Relaxed surfaces of CsGe2Ga2Al5Si9Th6 (P-6m2)

Miller indices refer to the conventional cell with roughly a = 4.2 Å, c = 37.0 Å. A slab's termination, or an adsorbate's site, needn't be the most stable one. Unless it was free, the lattice is the bulk crystal's, which may come from another functional.

A (0001) slab (10 Al, 2 Cs, 4 Ga, 4 Ge, 18 Si and 12 Th atoms), relaxed in r2SCAN:
50
Lattice="4.1803 0 0 0 7.2405 0 0 0 53.3765" pbc="T T F"
Cs 0 7.188 8.48
Ge 0 2.433 10.895
Ge 2.09 6.013 10.968
Ga 2.09 1.225 11.595
Ga 0 4.808 11.579
Al 0 2.409 13.475
Al 2.09 6.045 13.522
Si 2.09 1.216 14.306
Si 0 4.825 14.293
Th 0 0.002 16.149
Th 2.09 3.625 16.149
Si 0 2.416 18.203
Si 2.09 6.037 18.204
Al 2.09 1.209 18.32
Al 0 4.829 18.318
Th 0 0.002 20.447
Th 2.09 3.622 20.446
Si 2.09 1.209 22.473
Si 0 2.416 22.473
Si 0 4.829 22.473
Si 2.09 6.036 22.473
Th 0 0.003 24.48
Th 2.09 3.623 24.48
Al 2.09 1.209 26.688
Si 0 2.416 26.687
Al 0 4.829 26.689
Si 2.09 6.036 26.689
Th 0 0.003 28.897
Th 2.09 3.623 28.897
Si 2.09 1.209 30.904
Si 0 2.416 30.903
Si 0 4.83 30.904
Si 2.09 6.036 30.903
Th 0 0.002 32.93
Th 2.09 3.623 32.93
Al 2.09 1.209 35.059
Al 0 4.83 35.057
Si 0 2.417 35.173
Si 2.09 6.036 35.174
Th 0 0.004 37.227
Th 2.09 3.622 37.227
Si 2.09 1.205 39.083
Si 0 4.836 39.07
Al 0 2.425 39.854
Al 2.09 6.029 39.902
Ga 2.09 1.188 41.797
Ga 0 4.845 41.782
Ge 0 2.393 42.409
Ge 2.09 6.053 42.482
Cs 2.09 3.568 44.897

A (0001) slab with Al5CsSi9Th6 beyond the crystal's formula (20 Al, 4 Cs, 6 Ga, 6 Ge, 36 Si and 24 Th atoms), relaxed in r2SCAN:
96
Lattice="4.1803 0 0 0 7.2405 0 0 0 90.373" pbc="T T F"
Cs 0 0.869 10.309
Ge 2.09 5.23 10.834
Ga 0 4.287 11.761
Al 2.09 5.943 13.317
Al 0 2.471 13.629
Si 2.09 1.174 14.093
Si 0 4.862 14.392
Th 0 0.043 16.123
Th 2.09 3.599 16.169
Si 0 2.422 18.207
Si 2.09 6.039 18.171
Al 2.09 1.212 18.32
Al 0 4.84 18.333
Th 0 0.01 20.448
Th 2.09 3.631 20.454
Si 2.09 1.215 22.471
Si 0 2.423 22.475
Si 0 4.838 22.474
Si 2.09 6.043 22.475
Th 0 0.01 24.48
Th 2.09 3.63 24.481
Al 2.09 1.216 26.686
Si 0 2.423 26.693
Al 0 4.836 26.685
Si 2.09 6.044 26.692
Th 0 0.009 28.896
Th 2.09 3.63 28.895
Si 2.09 1.216 30.902
Si 0 2.423 30.903
Si 0 4.836 30.903
Si 2.09 6.043 30.903
Th 0 0.009 32.93
Th 2.09 3.629 32.93
Al 2.09 1.216 35.056
Al 0 4.836 35.056
Si 0 2.423 35.172
Si 2.09 6.044 35.17
Th 0 0.01 37.225
Th 2.09 3.63 37.225
Si 2.09 1.217 39.071
Si 0 4.838 39.071
Al 0 2.424 39.865
Al 2.09 6.044 39.865
Ga 2.09 1.217 41.771
Ga 0 4.837 41.771
Ge 0 2.424 42.425
Ge 2.09 6.044 42.425
Cs 0 0.011 45.186
Cs 2.09 3.631 45.186
Ge 0 2.424 47.948
Ge 2.09 6.044 47.948
Ga 2.09 1.217 48.602
Ga 0 4.837 48.602
Al 0 2.424 50.508
Al 2.09 6.044 50.508
Si 2.09 1.217 51.302
Si 0 4.838 51.302
Th 0 0.01 53.148
Th 2.09 3.63 53.148
Si 0 2.423 55.201
Si 2.09 6.044 55.203
Al 2.09 1.216 55.317
Al 0 4.836 55.317
Th 0 0.009 57.443
Th 2.09 3.629 57.443
Si 2.09 1.216 59.471
Si 0 2.423 59.47
Si 0 4.836 59.469
Si 2.09 6.043 59.47
Th 0 0.009 61.477
Th 2.09 3.63 61.478
Al 2.09 1.216 63.687
Si 0 2.423 63.68
Al 0 4.836 63.688
Si 2.09 6.044 63.681
Th 0 0.01 65.893
Th 2.09 3.63 65.892
Si 2.09 1.215 67.902
Si 0 2.423 67.898
Si 0 4.838 67.899
Si 2.09 6.043 67.898
Th 0 0.01 69.925
Th 2.09 3.631 69.918
Al 0 4.84 72.04
Al 2.09 1.212 72.053
Si 0 2.422 72.166
Si 2.09 6.039 72.202
Th 2.09 3.599 74.204
Th 0 0.043 74.25
Si 0 4.862 75.981
Si 2.09 1.174 76.28
Al 0 2.471 76.744
Al 2.09 5.943 77.056
Ga 0 4.287 78.612
Ge 2.09 5.23 79.539
Cs 0 0.869 80.064

A (0001) slab with Cs beyond the crystal's formula (5 Al, 2 Cs, 2 Ga, 2 Ge, 9 Si and 6 Th atoms), relaxed in r2SCAN:
26
Lattice="4.1803 0 0 -2.0902 3.6202 0 0 0 53.3765" pbc="T T F"
Cs 0 0 8.485
Ge 0 2.413 10.986
Ga 2.09 1.207 11.671
Al 0 2.413 13.56
Si 2.09 1.207 14.286
Th 0 0 16.145
Si 0 2.413 18.217
Al 2.09 1.207 18.298
Th 0 0 20.437
Si 2.09 1.207 22.47
Si 0 2.413 22.469
Th 0 0 24.48
Al 2.09 1.207 26.688
Si 0 2.413 26.688
Th 0 0 28.896
Si 2.09 1.207 30.907
Si 0 2.413 30.907
Th 0 0 32.94
Al 2.09 1.207 35.078
Si 0 2.413 35.16
Th 0 0 37.232
Si 2.09 1.207 39.09
Al 0 2.413 39.817
Ga 2.09 1.207 41.705
Ge 0 2.413 42.391
Cs 0 0 44.892

A (0001) slab with Al5Cs3Si9Th6 beyond the crystal's formula (20 Al, 6 Cs, 6 Ga, 6 Ge, 36 Si and 24 Th atoms), relaxed in r2SCAN:
98
Lattice="4.1803 0 0 0 7.2405 0 0 0 90.373" pbc="T T F"
Cs 2.09 1.676 8.012
Cs 0 5.288 10.428
Ge 0 1.806 10.867
Ga 2.09 0.752 11.763
Al 0 2.456 13.344
Al 2.09 6.159 13.571
Si 0 4.898 14.16
Si 2.09 1.333 14.352
Th 2.09 3.752 16.135
Th 0 0.086 16.162
Si 0 2.521 18.174
Si 2.09 6.143 18.208
Al 2.09 1.319 18.324
Al 0 4.934 18.317
Th 0 0.111 20.449
Th 2.09 3.728 20.443
Si 2.09 1.317 22.471
Si 0 2.521 22.472
Si 0 4.935 22.467
Si 2.09 6.142 22.472
Th 0 0.108 24.477
Th 2.09 3.73 24.477
Al 2.09 1.315 26.683
Si 0 2.522 26.688
Al 0 4.935 26.683
Si 2.09 6.142 26.69
Th 0 0.109 28.893
Th 2.09 3.729 28.893
Si 2.09 1.315 30.901
Si 0 2.521 30.9
Si 0 4.935 30.9
Si 2.09 6.142 30.9
Th 0 0.107 32.927
Th 2.09 3.727 32.927
Al 2.09 1.314 35.053
Al 0 4.934 35.053
Si 0 2.521 35.168
Si 2.09 6.141 35.169
Th 0 0.108 37.222
Th 2.09 3.728 37.222
Si 2.09 1.315 39.069
Si 0 4.935 39.069
Al 0 2.522 39.863
Al 2.09 6.142 39.863
Ga 2.09 1.312 41.769
Ga 0 4.932 41.769
Ge 0 2.519 42.423
Ge 2.09 6.139 42.423
Cs 0 0.105 45.186
Cs 2.09 3.726 45.186
Ge 0 2.519 47.95
Ge 2.09 6.139 47.95
Ga 2.09 1.312 48.604
Ga 0 4.932 48.604
Al 0 2.522 50.51
Al 2.09 6.142 50.51
Si 2.09 1.315 51.304
Si 0 4.935 51.304
Th 0 0.108 53.151
Th 2.09 3.728 53.151
Si 0 2.521 55.205
Si 2.09 6.141 55.204
Al 2.09 1.314 55.32
Al 0 4.934 55.32
Th 0 0.107 57.446
Th 2.09 3.727 57.446
Si 2.09 1.315 59.472
Si 0 2.521 59.473
Si 0 4.935 59.473
Si 2.09 6.142 59.473
Th 0 0.109 61.48
Th 2.09 3.729 61.48
Al 2.09 1.315 63.69
Si 0 2.522 63.685
Al 0 4.935 63.69
Si 2.09 6.142 63.683
Th 0 0.108 65.896
Th 2.09 3.73 65.896
Si 2.09 1.317 67.902
Si 0 2.521 67.901
Si 0 4.935 67.906
Si 2.09 6.142 67.901
Th 0 0.111 69.924
Th 2.09 3.728 69.93
Al 2.09 1.319 72.049
Al 0 4.934 72.056
Si 0 2.521 72.199
Si 2.09 6.143 72.165
Th 0 0.086 74.211
Th 2.09 3.752 74.238
Si 2.09 1.333 76.021
Si 0 4.898 76.213
Al 2.09 6.159 76.802
Al 0 2.456 77.029
Ga 2.09 0.752 78.61
Ge 0 1.806 79.506
Cs 0 5.288 79.945
Cs 2.09 1.676 82.361

A (0001) slab with Al7Ge2Si9Th6 beyond the crystal's formula (12 Al, 1 Cs, 2 Ga, 4 Ge, 18 Si and 12 Th atoms), relaxed in r2SCAN:
49
Lattice="4.1803 0 0 -2.0902 3.6202 0 0 0 84.8468" pbc="T T F"
Ge 0 2.413 8.081
Al 2.09 1.207 8.682
Al 0 2.413 10.623
Si 2.09 1.207 11.509
Th 0 0 13.345
Si 0 2.413 15.393
Al 2.09 1.207 15.552
Th 0 0 17.673
Si 2.09 1.207 19.694
Si 0 2.413 19.7
Th 0 0 21.706
Al 2.09 1.207 23.913
Si 0 2.413 23.92
Th 0 0 26.125
Si 2.09 1.207 28.136
Si 0 2.413 28.133
Th 0 0 30.165
Al 2.09 1.207 32.291
Si 0 2.413 32.408
Th 0 0 34.461
Si 2.09 1.207 36.31
Al 0 2.413 37.106
Ga 2.09 1.207 39.008
Ge 0 2.413 39.665
Cs 0 0 42.423
Ge 0 2.413 45.182
Ga 2.09 1.207 45.839
Al 0 2.413 47.741
Si 2.09 1.207 48.537
Th 0 0 50.385
Si 0 2.413 52.439
Al 2.09 1.207 52.556
Th 0 0 54.682
Si 2.09 1.207 56.711
Si 0 2.413 56.714
Th 0 0 58.722
Al 2.09 1.207 60.934
Si 0 2.413 60.927
Th 0 0 63.141
Si 0 2.413 65.147
Si 2.09 1.207 65.152
Th 0 0 67.174
Al 2.09 1.207 69.295
Si 0 2.413 69.454
Th 0 0 71.501
Si 2.09 1.207 73.337
Al 0 2.413 74.224
Al 2.09 1.207 76.165
Ge 0 2.413 76.766
